Relaxed structures from a DFT study of these cases:
- HfCl4 adsorbed on a full inhibitor layer of butanoic acid (bound by nPrCOOH + OH* → C4H7O2* + H2O; 3.4 per nm²) on amorphous SiO2 with 4.1 OH per nm²
- the reaction [C4H7O2]* + HfCl4 → Cl* + [C4H7O2]HfCl3 at a full inhibitor layer of butanoic acid (bound by nPrCOOH + OH* → C4H7O2* + H2O; 3.4 per nm²) on amorphous SiO2 with 4.1 OH per nm²
- the reaction O-H* + HfCl4 → O-HfCl3* + HCl at a full inhibitor layer of butanoic acid (bound by nPrCOOH + OH* → C4H7O2* + H2O; 3.4 per nm²) on amorphous SiO2 with 4.1 OH per nm²
- HfCl4 adsorbed on a full inhibitor layer of butanoic acid (bound by nPrCOOH + OH* → C4H7O2* + H2O; 3.4 per nm²), less one molecule per cell, on amorphous SiO2 with 4.1 OH per nm²
- the reaction O-H* + HfCl4 → O-HfCl3* + HCl at a full inhibitor layer of butanoic acid (bound by nPrCOOH + OH* → C4H7O2* + H2O; 3.4 per nm²), less one molecule per cell, on amorphous SiO2 with 4.1 OH per nm²
- the reaction [C4H7O2]* + HfCl4 → Cl* + [C4H7O2]HfCl3 at a full inhibitor layer of butanoic acid (bound by nPrCOOH + OH* → C4H7O2* + H2O; 3.4 per nm²), less one molecule per cell, on amorphous SiO2 with 4.1 OH per nm²

They can include metastable forms and reference structures, such as a clean host or a free molecule. Learned potentials proposed many of the starting structures, and made any amorphous part.

A slab (C16Cl4H36HfO64Si29), relaxed in r2SCAN+rVV10 with the first 34 atoms held:
150
Lattice="12.0481 0 0 -0.1842 12.0409 0 0 0 27.5" pbc="T T F"
H 6.495 8.504 6
H 1.397 2.37 6.221
H 5.891 4.253 6.189
H 11.44 11.547 6.235
O 0.269 11.591 6.618
O 0.771 2.226 6.933
O 8.161 3.645 7.092
H 10.633 4.226 7.212
Si 6.606 3.958 7.436
Si 6.571 8.685 7.449
Si 0.771 0.764 7.654
O 7.192 10.182 7.743
H 2.94 4.14 7.884
Si 9.444 3.98 8.027
O 5.941 2.668 8.148
O 7.549 7.546 8.092
O 5.076 8.57 8.086
O 2.237 0.405 8.21
O 6.488 5.182 8.481
O 9.145 0.083 8.704
O 11.695 0.874 8.784
O 9.067 5.368 8.81
O 3.884 10.753 8.875
O 9.703 2.679 8.951
Si 7.654 6.183 8.968
Si 7.948 10.878 9
Si 3.326 0.06 9.347
Si 10.2 1.178 9.301
Si 4.285 9.267 9.312
O 8.806 9.659 9.647
O 2.968 8.441 9.835
O 6.863 11.426 10.101
O 5.329 9.28 10.562
O 2.308 11.819 10.685
Si 3.007 4.303 9.332
O 2.993 5.898 9.474
O 4.47 1.166 9.66
Si 5.357 2.52 9.66
O 4.38 3.753 9.984
O 1.802 3.599 10.157
O 7.306 6.442 10.526
Si 2.834 7.026 10.589
O 6.541 2.639 10.774
O 10.346 1.105 10.906
Si 9.214 9.481 11.212
O 1.401 6.781 11.32
O 10.699 10.002 11.487
O 11.745 3.284 11.57
O 4.127 7.036 11.587
Si 1.317 3.321 11.681
O 9.005 7.965 11.72
Si 7.121 11.481 11.711
O 9.052 3.188 11.765
Si 10.464 2.373 11.917
Si 7.648 7.109 11.946
Si 4.954 8.409 11.914
O 7.938 0.874 12.046
Si 7.612 2.451 11.972
Si 2.012 0.3 12.136
O 8.201 10.368 12.089
O 1.979 1.932 12.217
O 0.319 11.836 12.311
O 6.397 7.986 12.512
O 1.723 4.575 12.656
Si 1.199 6.111 12.799
Si 11.435 10.627 12.788
O 5.905 11.264 12.76
O 3.968 9.265 12.854
O 7.936 6.008 13.1
O 2.778 11.632 13.241
O 0.266 9.38 13.323
O 10.716 1.85 13.421
O 11.742 6.086 13.447
O 7.106 2.821 13.467
O 1.951 7.219 13.73
O 10.343 11.259 13.834
Si 3.366 10.3 13.95
Si 1.173 8.52 14.349
Si 10.236 0.701 14.439
Si 5.934 11.322 14.402
Si 8.388 6.175 14.632
O 8.706 1.034 14.807
Si 7.328 1.899 14.807
O 9.709 7.088 14.774
O 6.155 0.806 14.883
Si 11.255 6.632 14.908
O 2.309 9.51 14.891
O 7.252 10.463 14.914
O 4.57 10.684 14.94
O 0.691 11.886 15.321
O 8.738 4.789 15.354
O 7.201 7.067 15.436
O 0.109 7.891 15.406
H 8.056 4.066 15.512
H 3.479 7.115 15.698
H 9.235 9.243 15.758
O 11.001 0.844 15.9
O 1.41 5.094 15.982
O 7.262 2.895 16.057
O 11.265 5.523 16.127
C 6.217 6.555 16.149
C 0.151 0.27 16.186
Cl 4.012 2.97 16.278
O 6.12 5.329 16.261
C 7.474 10.339 16.258
H 5.419 8.507 16.397
C 0.387 5.013 16.611
C 8.84 9.82 16.594
H 3.058 0.143 16.725
C 3.827 7.039 16.73
H 9.478 10.709 16.686
C 5.284 7.503 16.799
H 8.894 4.784 17.045
H 3.76 5.985 16.998
O 6.634 10.647 17.063
H 3.049 8.933 17.44
Hf 5.929 3.498 17.469
H 1.258 10.39 17.506
H 1.904 7.595 17.554
H 10.758 8.033 17.578
C 0.414 0.221 17.661
C 2.956 7.868 17.66
H 11.534 3.568 17.84
H 8.244 8.143 17.796
C 2.752 11.926 17.777
H 5.599 7.532 17.854
C 8.859 9.042 17.906
H 0.614 1.249 17.986
H 1.966 3.188 17.994
C 0.197 4.396 17.961
H 3.551 11.232 18.041
C 1.377 11.334 18.048
H 11.337 11.985 18.146
Cl 8.48 4.654 18.306
C 10.266 8.651 18.332
H 3.089 0.795 18.363
H 10.894 9.533 18.483
C 1.486 3.942 18.621
H 11.712 5.128 18.579
H 2.188 4.78 18.657
H 3.247 7.709 18.701
H 8.379 9.646 18.679
Cl 6.249 1.608 18.803
H 1.279 11.098 19.112
Cl 5.173 4.927 19.236
H 10.249 8.092 19.269
H 0.573 2.542 20.013
C 1.253 3.399 20.023
H 2.192 3.078 20.475
H 0.811 4.157 20.673

A slab (C16Cl3H35HfO64Si29), relaxed in r2SCAN+rVV10 with the first 34 atoms held:
148
Lattice="12.0481 0 0 -0.1842 12.0409 0 0 0 27.5" pbc="T T F"
H 6.495 8.504 6
H 1.397 2.37 6.221
H 5.891 4.253 6.189
H 11.44 11.547 6.235
O 0.269 11.591 6.618
O 0.771 2.226 6.933
O 8.161 3.645 7.092
H 10.633 4.226 7.212
Si 6.606 3.958 7.436
Si 6.571 8.685 7.449
Si 0.771 0.764 7.654
O 7.192 10.182 7.743
H 2.94 4.14 7.884
Si 9.444 3.98 8.027
O 5.941 2.668 8.148
O 7.549 7.546 8.092
O 5.076 8.57 8.086
O 2.237 0.405 8.21
O 6.488 5.182 8.481
O 9.145 0.083 8.704
O 11.695 0.874 8.784
O 9.067 5.368 8.81
O 3.884 10.753 8.875
O 9.703 2.679 8.951
Si 7.654 6.183 8.968
Si 7.948 10.878 9
Si 3.326 0.06 9.347
Si 10.2 1.178 9.301
Si 4.285 9.267 9.312
O 8.806 9.659 9.647
O 2.968 8.441 9.835
O 6.863 11.426 10.101
O 5.329 9.28 10.562
O 2.308 11.819 10.685
Si 3.005 4.301 9.332
O 2.987 5.896 9.475
O 4.47 1.167 9.661
Si 5.357 2.521 9.662
O 4.379 3.754 9.984
O 1.801 3.592 10.155
O 7.298 6.451 10.52
Si 2.834 7.026 10.59
O 6.536 2.641 10.784
O 10.341 1.104 10.906
Si 9.213 9.478 11.211
O 1.405 6.782 11.328
O 10.7 9.995 11.485
O 11.746 3.28 11.574
O 4.129 7.033 11.584
Si 1.318 3.316 11.68
O 9.003 7.964 11.719
Si 7.12 11.479 11.71
O 9.05 3.184 11.773
Si 10.464 2.371 11.919
Si 7.648 7.104 11.945
Si 4.957 8.406 11.913
Si 7.608 2.453 11.982
Si 2.009 0.296 12.136
O 7.928 0.874 12.058
O 8.205 10.371 12.089
O 1.979 1.927 12.219
O 0.315 11.833 12.311
O 6.397 7.983 12.516
O 1.734 4.567 12.654
Si 1.206 6.102 12.804
Si 11.44 10.617 12.785
O 5.902 11.254 12.756
O 3.969 9.259 12.855
O 7.936 5.983 13.071
O 2.769 11.625 13.243
O 0.279 9.373 13.313
O 10.72 1.84 13.42
O 7.108 2.817 13.484
O 11.754 6.065 13.454
O 1.957 7.205 13.741
O 10.349 11.246 13.835
Si 3.359 10.292 13.948
Si 1.172 8.508 14.35
Si 10.246 0.69 14.437
Si 5.928 11.309 14.398
Si 8.403 6.099 14.608
O 9.702 7.054 14.741
O 8.718 1.028 14.818
Si 7.342 1.881 14.805
O 6.163 0.793 14.881
Si 11.247 6.62 14.908
O 2.312 9.495 14.894
O 7.238 10.442 14.913
O 4.559 10.685 14.939
O 8.786 4.718 15.279
O 0.687 11.843 15.347
O 7.212 6.982 15.422
O 0.095 7.889 15.398
H 8.143 4.073 15.637
H 9.185 9.16 15.754
O 11.003 0.826 15.901
O 5.941 5.249 15.94
H 3.322 6.784 15.874
Cl 3.762 3.008 16.01
O 1.409 5.115 16.045
C 6.132 6.472 15.967
O 7.23 2.827 16.109
O 11.262 5.53 16.14
H 5.24 8.381 16.06
C 0.13 0.215 16.203
C 7.448 10.287 16.258
C 0.366 5.019 16.64
C 5.222 7.443 16.623
C 8.809 9.754 16.587
H 9.463 10.635 16.654
H 3.009 0.038 16.805
C 3.807 6.929 16.841
O 6.605 10.584 17.063
Hf 5.711 3.435 17.198
H 3.838 5.943 17.308
H 3.005 8.888 17.291
H 1.185 10.283 17.507
H 5.704 7.679 17.583
H 10.72 7.963 17.595
C 0.338 0.109 17.683
C 3.006 7.883 17.713
H 11.453 3.571 17.819
H 1.968 7.553 17.798
H 8.214 8.097 17.812
C 8.832 8.996 17.909
C 2.664 11.82 17.852
H 1.862 3.082 17.984
C 0.146 4.367 17.971
H 0.52 1.125 18.055
H 3.462 11.138 18.149
C 1.289 11.212 18.074
H 11.244 11.853 18.119
C 10.239 8.605 18.335
H 2.965 0.691 18.442
H 10.874 9.485 18.461
Cl 5.69 1.605 18.648
C 1.411 3.841 18.627
H 11.686 5.101 18.607
H 2.145 4.651 18.687
H 3.428 7.941 18.719
H 8.357 9.612 18.676
Cl 6.094 5.011 18.942
H 1.166 10.951 19.129
H 10.223 8.07 19.286
H 0.402 2.473 19.982
C 1.142 3.277 20.014
H 2.054 2.874 20.457
H 0.755 4.046 20.686

A slab (C16Cl4H36HfO64Si29), relaxed in r2SCAN+rVV10 with the first 34 atoms held:
150
Lattice="12.0481 0 0 -0.1842 12.0409 0 0 0 27.5" pbc="T T F"
H 6.495 8.504 6
H 1.397 2.37 6.221
H 5.891 4.253 6.189
H 11.44 11.547 6.235
O 0.269 11.591 6.618
O 0.771 2.226 6.933
O 8.161 3.645 7.092
H 10.633 4.226 7.212
Si 6.606 3.958 7.436
Si 6.571 8.685 7.449
Si 0.771 0.764 7.654
O 7.192 10.182 7.743
H 2.94 4.14 7.884
Si 9.444 3.98 8.027
O 5.941 2.668 8.148
O 7.549 7.546 8.092
O 5.076 8.57 8.086
O 2.237 0.405 8.21
O 6.488 5.182 8.481
O 9.145 0.083 8.704
O 11.695 0.874 8.784
O 9.067 5.368 8.81
O 3.884 10.753 8.875
O 9.703 2.679 8.951
Si 7.654 6.183 8.968
Si 7.948 10.878 9
Si 3.326 0.06 9.347
Si 10.2 1.178 9.301
Si 4.285 9.267 9.312
O 8.806 9.659 9.647
O 2.968 8.441 9.835
O 6.863 11.426 10.101
O 5.329 9.28 10.562
O 2.308 11.819 10.685
Si 3.002 4.296 9.328
O 2.997 5.891 9.465
O 4.474 1.163 9.659
Si 5.356 2.519 9.662
O 4.373 3.747 9.987
O 1.788 3.584 10.135
O 7.313 6.441 10.528
Si 2.838 7.021 10.578
O 6.534 2.639 10.785
O 10.338 1.102 10.908
Si 9.211 9.481 11.21
O 1.401 6.788 11.295
O 10.696 10.007 11.475
O 11.738 3.273 11.578
O 4.133 7.028 11.574
Si 1.311 3.315 11.665
O 9.009 7.967 11.724
Si 7.114 11.476 11.713
O 9.043 3.182 11.775
Si 10.455 2.366 11.927
Si 7.656 7.105 11.949
Si 4.956 8.401 11.912
Si 7.602 2.448 11.987
Si 2.012 0.301 12.136
O 7.923 0.869 12.06
O 8.202 10.369 12.09
O 1.977 1.931 12.208
O 0.324 11.82 12.306
O 6.398 7.975 12.513
O 1.728 4.582 12.612
Si 1.204 6.115 12.774
Si 11.426 10.625 12.779
O 5.899 11.247 12.763
O 3.968 9.246 12.861
O 7.963 6.005 13.099
O 2.793 11.625 13.222
O 0.225 9.371 13.345
O 10.696 1.849 13.437
O 11.73 6.118 13.381
O 7.101 2.815 13.485
O 1.956 7.238 13.692
O 10.353 11.26 13.84
Si 3.362 10.295 13.94
Si 1.162 8.509 14.34
Si 5.922 11.31 14.406
Si 10.224 0.695 14.456
Si 8.401 6.13 14.638
O 8.694 1.025 14.829
Si 7.312 1.888 14.825
O 9.732 7.02 14.836
O 6.135 0.796 14.881
Si 11.288 6.583 14.882
O 2.276 9.532 14.878
O 7.237 10.449 14.924
O 4.556 10.671 14.943
O 0.997 0.362 15.169
O 8.737 4.72 15.324
O 1.47 4.97 15.44
O 7.198 7.005 15.432
O 0.13 7.839 15.409
H 8.03 4.032 15.521
H 3.443 6.947 15.752
H 9.209 9.221 15.766
O 10.977 0.771 15.93
O 11.388 5.364 15.999
C 0.227 0.397 16.096
O 7.228 2.87 16.085
C 0.522 4.697 16.137
C 6.226 6.51 16.175
H 5.362 8.446 16.269
C 7.451 10.324 16.271
O 6.166 5.294 16.372
C 8.801 9.769 16.615
Cl 4.011 2.906 16.803
C 3.825 6.969 16.776
C 5.27 7.478 16.761
H 9.448 10.645 16.764
H 1.206 2.895 16.952
H 9.035 4.714 16.959
H 2.177 11.047 17.014
H 3.807 5.939 17.133
O 6.615 10.657 17.07
C 0.519 3.694 17.238
H 11.563 3.29 17.378
H 3.018 8.894 17.367
C 0.545 0.019 17.508
H 2.597 0.648 17.546
H 1.91 7.542 17.61
H 10.724 8.015 17.59
Hf 6.093 3.501 17.653
C 2.957 7.846 17.665
H 8.18 8.03 17.713
H 11.804 11.17 17.727
C 1.836 11.782 17.745
H 5.61 7.614 17.799
C 8.773 8.933 17.892
H 0.153 0.796 18.173
Cl 8.736 4.585 18.255
H 1.995 4.799 18.351
C 10.163 8.537 18.368
C 1.02 4.342 18.54
H 3.278 7.772 18.707
H 10.744 9.417 18.656
H 8.251 9.494 18.669
H 0.333 5.143 18.831
Cl 6.601 1.679 19.018
H 10.105 7.883 19.239
C 2.108 11.287 19.158
H 3.17 11.085 19.297
H 1.853 2.532 19.379
Cl 5.495 5.034 19.386
H 1.561 10.362 19.366
C 1.14 3.314 19.654
H 0.177 2.842 19.864
H 1.811 12.026 19.906
H 1.495 3.776 20.576

A slab (C16H36O64Si29), relaxed in r2SCAN+rVV10 with the first 34 atoms held:
145
Lattice="12.0481 0 0 -0.1842 12.0409 0 0 0 30" pbc="T T F"
H 6.495 8.504 6
H 1.397 2.37 6.221
H 5.891 4.253 6.189
H 11.44 11.547 6.235
O 0.269 11.591 6.618
O 0.771 2.226 6.933
O 8.161 3.645 7.092
H 10.633 4.226 7.212
Si 6.606 3.958 7.436
Si 6.571 8.685 7.449
Si 0.771 0.764 7.654
O 7.192 10.182 7.744
H 2.94 4.14 7.884
Si 9.444 3.98 8.027
O 5.941 2.668 8.148
O 7.549 7.546 8.092
O 5.076 8.57 8.086
O 2.237 0.405 8.21
O 6.488 5.182 8.481
O 9.145 0.083 8.704
O 11.695 0.874 8.784
O 9.067 5.368 8.81
O 3.884 10.753 8.875
O 9.703 2.679 8.951
Si 7.654 6.183 8.968
Si 7.948 10.878 9.001
Si 3.326 0.06 9.346
Si 10.2 1.178 9.301
Si 4.285 9.267 9.312
O 8.806 9.659 9.647
O 2.968 8.441 9.835
O 6.863 11.426 10.101
O 5.329 9.28 10.562
O 2.308 11.819 10.685
Si 3.015 4.301 9.333
O 3.001 5.895 9.482
O 4.471 1.166 9.661
Si 5.362 2.516 9.663
O 4.387 3.752 9.987
O 1.811 3.593 10.16
O 7.317 6.459 10.518
Si 2.845 7.029 10.592
O 6.543 2.629 10.787
O 10.331 1.082 10.901
Si 9.202 9.495 11.218
O 1.405 6.795 11.312
O 10.675 10.047 11.498
O 11.745 3.253 11.551
O 4.131 7.041 11.593
Si 1.316 3.31 11.678
O 9.033 7.975 11.72
Si 7.099 11.485 11.714
O 9.056 3.18 11.801
Si 10.468 2.343 11.903
Si 7.693 7.094 11.947
Si 4.986 8.399 11.927
Si 7.601 2.438 11.997
Si 2.003 0.29 12.135
O 7.946 0.867 12.061
O 8.156 10.35 12.092
O 1.985 1.927 12.229
O 0.298 11.863 12.325
O 6.425 7.945 12.517
O 1.689 4.575 12.655
O 5.859 11.327 12.744
Si 1.16 6.116 12.773
Si 11.419 10.646 12.807
O 4.025 9.252 12.898
O 8.065 5.945 13.007
O 2.756 11.592 13.223
O 0.27 9.393 13.299
O 10.69 1.843 13.411
O 11.692 6.102 13.391
O 7.12 2.834 13.49
H 9.297 3.783 13.831
O 1.901 7.181 13.763
O 10.31 11.27 13.843
Si 3.361 10.283 13.965
Si 1.134 8.515 14.348
Si 5.882 11.41 14.39
Si 10.228 0.711 14.469
Si 8.56 5.719 14.519
O 9.221 4.248 14.673
O 6.126 0.893 14.862
O 8.712 1.065 14.871
Si 7.337 1.955 14.873
Si 11.303 6.531 14.93
O 2.307 9.467 14.888
O 7.152 10.478 14.877
O 9.706 6.776 14.983
O 4.523 10.775 14.957
O 0.688 11.75 15.261
O 7.195 5.969 15.416
O 0.025 7.905 15.372
H 3.007 1.343 15.48
H 4.805 6.861 15.607
H 9.257 9.379 15.709
C 0.424 0.663 15.847
O 11.135 0.956 15.818
O 11.841 5.343 15.914
O 7.165 2.845 16.194
C 7.469 10.399 16.205
H 0.949 2.646 16.261
H 7.945 8.381 16.252
C 2.723 1.419 16.534
H 7.91 3.364 16.518
C 8.47 9.319 16.467
C 1.221 1.65 16.624
H 3.278 3.499 16.725
C 7.121 5.73 16.744
C 4.926 7.064 16.674
H 5.455 8.02 16.754
H 2.978 7.983 16.912
H 2.979 0.455 16.981
O 6.947 11.105 17.026
H 4.583 2.363 17.117
C 3.51 2.541 17.198
H 5.245 4.994 17.2
H 3 6.242 17.245
C -0.009 5.33 17.277
C 5.76 5.957 17.316
C 3.564 7.174 17.347
O 8.083 5.321 17.359
H 10.938 10.226 17.359
H 11.39 7.307 17.634
H 0.861 1.648 17.659
O 0.762 4.543 17.743
H 10.159 6.072 17.816
C 9.03 9.341 17.881
H 9.71 11.4 17.85
C 11.203 6.308 18.047
H 9.434 8.354 18.111
C 10.109 10.403 18.051
H 3.253 2.636 18.255
H 5.882 6.11 18.39
H 3.669 7.379 18.415
H 8.212 9.521 18.583
H 10.51 10.404 19.066
H 1.572 6.287 19.507
C 11.456 6.297 19.548
H 0.863 7.905 19.56
H 11.372 5.271 19.914
C 0.762 6.881 19.929
H 10.656 6.869 20.027
H 0.889 6.903 21.012

A slab (C16H36O64Si29), relaxed in r2SCAN+rVV10 with the first 34 atoms held:
145
Lattice="12.0481 0 0 -0.1842 12.0409 0 0 0 30" pbc="T T F"
H 6.495 8.504 6
H 1.397 2.37 6.221
H 5.891 4.253 6.189
H 11.44 11.547 6.235
O 0.269 11.591 6.618
O 0.771 2.226 6.933
O 8.161 3.645 7.092
H 10.633 4.226 7.212
Si 6.606 3.958 7.436
Si 6.571 8.685 7.449
Si 0.771 0.764 7.654
O 7.192 10.182 7.744
H 2.94 4.14 7.884
Si 9.444 3.98 8.027
O 5.941 2.668 8.148
O 7.549 7.546 8.092
O 5.076 8.57 8.086
O 2.237 0.405 8.21
O 6.488 5.182 8.481
O 9.145 0.083 8.704
O 11.695 0.874 8.784
O 9.067 5.368 8.81
O 3.884 10.753 8.875
O 9.703 2.679 8.951
Si 7.654 6.183 8.968
Si 7.948 10.878 9.001
Si 3.326 0.06 9.346
Si 10.2 1.178 9.301
Si 4.285 9.267 9.312
O 8.806 9.659 9.647
O 2.968 8.441 9.835
O 6.863 11.426 10.101
O 5.329 9.28 10.562
O 2.308 11.819 10.685
Si 3.016 4.3 9.332
O 3.019 5.895 9.476
O 4.474 1.163 9.663
Si 5.365 2.515 9.666
O 4.383 3.744 9.989
O 1.802 3.603 10.155
O 7.315 6.464 10.518
Si 2.856 7.027 10.586
O 6.543 2.634 10.794
O 10.338 1.077 10.9
Si 9.196 9.487 11.214
O 1.415 6.8 11.298
O 10.68 10.028 11.465
O 11.74 3.25 11.559
O 4.136 7.043 11.594
Si 1.31 3.318 11.674
O 9.027 7.973 11.725
Si 7.098 11.484 11.715
O 9.063 3.164 11.828
Si 10.477 2.324 11.919
Si 4.984 8.402 11.928
O 7.955 0.862 12.038
Si 7.599 2.427 12.006
Si 7.687 7.09 11.955
Si 2 0.298 12.129
O 8.163 10.354 12.094
O 1.979 1.93 12.213
O 0.305 11.845 12.331
O 6.422 7.955 12.52
O 1.69 4.581 12.646
O 5.857 11.344 12.748
Si 1.167 6.124 12.757
Si 11.432 10.607 12.768
O 4.01 9.261 12.892
O 8.052 5.946 13.014
O 11.687 6.149 13.329
O 0.288 9.367 13.274
O 2.725 11.611 13.253
O 10.723 1.795 13.413
O 7.123 2.798 13.507
H 9.262 3.794 13.675
O 1.92 7.176 13.757
O 10.375 11.21 13.857
Si 3.352 10.289 13.961
Si 1.135 8.494 14.345
Si 5.88 11.408 14.4
Si 10.256 0.656 14.459
O 9.311 4.221 14.54
Si 8.583 5.663 14.512
O 8.718 0.958 14.801
O 6.148 0.88 14.906
Si 7.39 1.912 14.881
Si 11.316 6.501 14.893
O 2.267 9.506 14.887
O 7.128 10.438 14.851
O 9.722 6.722 14.998
O 4.508 10.783 14.954
O 7.229 5.839 15.424
O 0.024 7.883 15.362
H 9.253 9.335 15.665
O 11.232 0.72 15.771
O 11.94 5.287 15.781
H 5.193 7.363 15.783
H 7.923 8.276 15.996
O 7.377 2.818 16.199
C 7.435 10.278 16.174
C 8.425 9.176 16.363
H 8.243 2.991 16.595
H 1.14 11.845 16.609
C 11.273 1.634 16.783
C 7.153 5.699 16.776
H 5.142 5.115 16.861
C 5.175 7.274 16.873
H 1.175 2.289 17.044
O 10.372 2.409 16.987
H 3.097 6.664 17.001
O 6.912 10.938 17.032
C 0.23 5.222 17.114
H 3.35 8.416 17.104
C 5.762 5.916 17.278
H 5.806 8.076 17.27
O 1.203 4.603 17.437
O 8.126 5.441 17.439
C 3.754 7.445 17.392
C 0.514 1.568 17.543
H 10.833 9.951 17.498
C 1.204 0.209 17.617
H 3.23 0.977 17.74
H 11.254 6.967 17.693
H 10.333 5.487 17.831
C 8.907 9.015 17.794
H 9.307 8.005 17.913
C 11.318 5.922 18.024
H 9.571 11.062 18.049
C 9.964 10.048 18.156
H 0.384 11.546 18.16
C 2.564 0.312 18.294
H 5.778 5.801 18.362
H 2.864 11.378 18.354
H 0.332 1.988 18.534
H 3.728 7.383 18.482
H 8.052 9.097 18.47
H 10.306 9.93 19.186
H 2.473 0.705 19.309
H 1.74 6.319 19.331
C 11.682 5.854 19.5
H 0.711 7.735 19.573
H 11.848 4.809 19.774
C 0.858 6.688 19.853
H 10.817 6.196 20.073
H 1.061 6.657 20.924

A slab (C16Cl4H36HfO64Si29), relaxed in r2SCAN+rVV10 with the first 34 atoms held:
150
Lattice="12.0481 0 0 -0.1842 12.0409 0 0 0 27.5" pbc="T T F"
H 6.495 8.504 6
H 1.397 2.37 6.221
H 5.891 4.253 6.189
H 11.44 11.547 6.235
O 0.269 11.591 6.618
O 0.771 2.226 6.933
O 8.161 3.645 7.092
H 10.633 4.226 7.212
Si 6.606 3.958 7.436
Si 6.571 8.685 7.449
Si 0.771 0.764 7.654
O 7.192 10.182 7.743
H 2.94 4.14 7.884
Si 9.444 3.98 8.027
O 5.941 2.668 8.148
O 7.549 7.546 8.092
O 5.076 8.57 8.086
O 2.237 0.405 8.21
O 6.488 5.182 8.481
O 9.145 0.083 8.704
O 11.695 0.874 8.784
O 9.067 5.368 8.81
O 3.884 10.753 8.875
O 9.703 2.679 8.951
Si 7.654 6.183 8.968
Si 7.948 10.878 9
Si 3.326 0.06 9.347
Si 10.2 1.178 9.301
Si 4.285 9.267 9.312
O 8.806 9.659 9.647
O 2.968 8.441 9.835
O 6.863 11.426 10.101
O 5.329 9.28 10.562
O 2.308 11.819 10.685
Si 3.014 4.303 9.335
O 3.01 5.897 9.484
O 4.476 1.163 9.662
Si 5.366 2.515 9.667
O 4.383 3.746 9.989
O 1.8 3.616 10.162
O 7.308 6.474 10.512
Si 2.855 7.031 10.593
O 6.548 2.637 10.795
O 10.339 1.074 10.901
Si 9.213 9.485 11.206
O 1.418 6.808 11.322
O 10.707 10.015 11.427
O 11.75 3.245 11.577
O 4.139 7.044 11.597
Si 1.322 3.316 11.685
O 9.036 7.973 11.723
Si 7.109 11.478 11.715
O 9.075 3.161 11.823
Si 10.485 2.318 11.924
Si 7.689 7.096 11.943
Si 4.987 8.405 11.931
Si 7.609 2.434 12.005
Si 2.018 0.305 12.137
O 7.945 0.863 12.056
O 8.19 10.36 12.087
O 2.002 1.934 12.201
O 0.315 11.86 12.335
O 6.429 7.956 12.521
O 1.695 4.583 12.66
Si 11.441 10.612 12.732
Si 1.176 6.121 12.777
O 5.881 11.301 12.756
O 4.015 9.248 12.906
O 8.058 5.928 12.979
O 0.303 9.375 13.244
O 2.751 11.599 13.232
O 10.718 1.79 13.424
O 11.699 6.123 13.379
O 7.154 2.823 13.51
H 9.313 3.786 13.773
O 1.916 7.179 13.782
O 10.333 11.197 13.782
Si 3.366 10.297 13.966
Si 1.143 8.521 14.331
Si 10.265 0.626 14.449
Si 5.901 11.391 14.405
Si 8.554 5.692 14.491
O 9.321 4.273 14.606
O 8.75 0.997 14.85
O 6.175 0.874 14.872
Si 7.399 1.922 14.875
Si 11.262 6.582 14.885
O 2.272 9.519 14.888
O 7.153 10.434 14.899
O 9.669 6.796 14.955
O 4.529 10.772 14.959
O 0.003 7.934 15.34
O 7.174 5.865 15.365
O 2.549 1.749 15.574
H 4.862 6.994 15.573
O 11.792 5.385 15.905
H 9.194 9.328 16.025
Cl 11.444 0.61 16.09
H 7.816 8.281 16.136
O 7.308 2.851 16.177
C 7.329 10.292 16.25
H 4.802 2.368 16.645
C 8.263 9.175 16.582
C 2.724 1.962 16.75
H 8.094 2.998 16.72
C 7.066 5.704 16.708
C 4.879 7.006 16.666
H 5.162 4.871 16.82
H 2.908 6.132 16.899
H 2.92 7.906 16.889
H 5.399 7.922 16.967
O 6.738 10.988 17.033
C 11.795 5.313 17.229
C 5.651 5.785 17.177
C 3.462 7.02 17.221
C 4.054 2.175 17.413
O 8.037 5.516 17.398
H 11.208 7.321 17.523
H 4.597 0.098 17.595
O 1.707 1.995 17.628
O 0.325 4.358 17.736
H 9.998 6.083 17.812
C 11.051 6.345 17.995
H 3.976 3.048 18.07
C 8.502 9.019 18.076
H 10.453 9.966 18.131
C 4.469 0.959 18.256
H 6.574 1.465 18.335
H 5.663 5.747 18.267
H 3.471 7.029 18.312
H 8.875 8.01 18.265
H 9.115 11.07 18.437
Cl 9.917 2.808 18.469
H 7.543 9.098 18.596
C 9.476 10.055 18.614
Hf 0.232 2.436 18.79
H 3.661 0.717 18.953
C 5.759 1.224 19.018
H 1.45 6.237 19.39
H 0.856 7.907 19.367
C 11.341 6.408 19.486
H 6.059 0.346 19.592
Cl -0.002 0.27 19.659
H 5.638 2.059 19.713
H 9.627 9.947 19.689
C 0.695 6.913 19.794
H 11.182 5.425 19.931
H 10.598 7.073 19.933
Cl 1.129 3.448 20.69
H 0.858 6.979 20.869
